Relaxed surfaces of MgTiHf2N4 (P-3m1)

Miller indices refer to the conventional cell with roughly a = 6.2 Å, c = 7.7 Å. A slab's termination, or an adsorbate's site, needn't be the most stable one. Unless it was free, the lattice is the bulk crystal's, which may come from another functional.

A (10-11) slab (18 Hf, 9 Mg, 36 N and 9 Ti atoms), relaxed in r2SCAN with the first 24 atoms held:
72
Lattice="6.2474 0 0 3.1237 9.3404 0 0 0 26.1023" pbc="T T F"
Ti 1.562 4.639 11.946
Ti 4.686 4.639 11.946
N 3.124 6.145 11.91
N 6.247 6.153 11.94
Hf 4.679 7.703 11.916
Hf 7.816 7.703 11.916
N 3.124 9.31 11.946
N 6.247 9.31 11.946
Hf 1.555 1.576 11.977
Hf 4.692 1.576 11.977
N 3.124 3.126 11.953
N 6.247 3.134 11.983
N 1.545 4.604 14.121
N 4.703 4.604 14.121
Hf 3.124 6.142 14.111
Mg 6.247 6.155 14.129
Hf 3.124 0.003 14.192
N 1.545 1.541 14.182
N 4.703 1.541 14.182
Mg 3.124 3.072 14.152
Ti 6.247 3.072 14.152
N 4.686 7.743 14.152
N 7.809 7.743 14.152
Mg 3.124 9.331 14.174
N 6.247 3.111 7.442
N 6.247 9.285 7.431
N 3.124 3.105 7.47
N 3.124 6.255 7.503
N 6.247 6.257 7.537
N 3.124 9.282 7.531
Hf 1.563 1.487 7.6
Hf 4.684 1.487 7.6
Hf 4.678 4.729 7.637
Hf 7.817 4.729 7.637
Ti 4.673 7.762 7.726
Ti 7.822 7.762 7.726
N 1.561 1.544 9.707
N 4.687 1.544 9.707
N 1.583 4.677 9.72
N 4.665 4.677 9.72
Ti 3.124 6.238 9.738
N 4.66 7.732 9.724
N 7.835 7.732 9.724
Hf 6.247 9.276 9.701
Mg 3.124 3.133 9.773
Hf 6.247 3.132 9.78
Mg 6.247 6.194 9.771
Mg 3.124 9.302 9.756
N 3.124 3.021 16.329
N 6.247 6.167 16.331
N 3.124 9.331 16.341
N 3.124 0.005 16.379
Ti 1.578 1.49 16.375
Ti 4.67 1.49 16.375
N 6.247 3.008 16.393
Hf 1.553 4.561 16.352
Hf 4.694 4.561 16.352
N 3.124 6.168 16.423
Hf 4.695 7.787 16.404
Hf 7.8 7.787 16.404
Ti 3.124 0.061 18.384
N 1.589 1.47 18.53
N 4.658 1.47 18.53
Hf 6.247 2.978 18.502
Mg 3.124 3.032 18.579
N 1.561 4.595 18.56
N 4.686 4.595 18.56
Hf 3.124 6.192 18.562
Mg 6.247 6.2 18.616
N 4.685 7.733 18.569
N 7.81 7.733 18.569
Mg 3.124 9.28 18.602
